Relaxed crystal structures

Sb4Se3 (R-3m), relaxed in r2SCAN+rVV10:
{"group": "R-3m", "cell": {"a": 4.12, "c": 81.28}, "sites": [["Sb", "6c", 0, 0, 0.0352], ["Sb", "6c", 0, 0, 0.2469], ["Sb", "6c", 0, 0, 0.3177], ["Sb", "6c", 0, 0, 0.4647], ["Se", "6c", 0, 0, 0.1086], ["Se", "6c", 0, 0, 0.1837], ["Se", "6c", 0, 0, 0.4011]]}
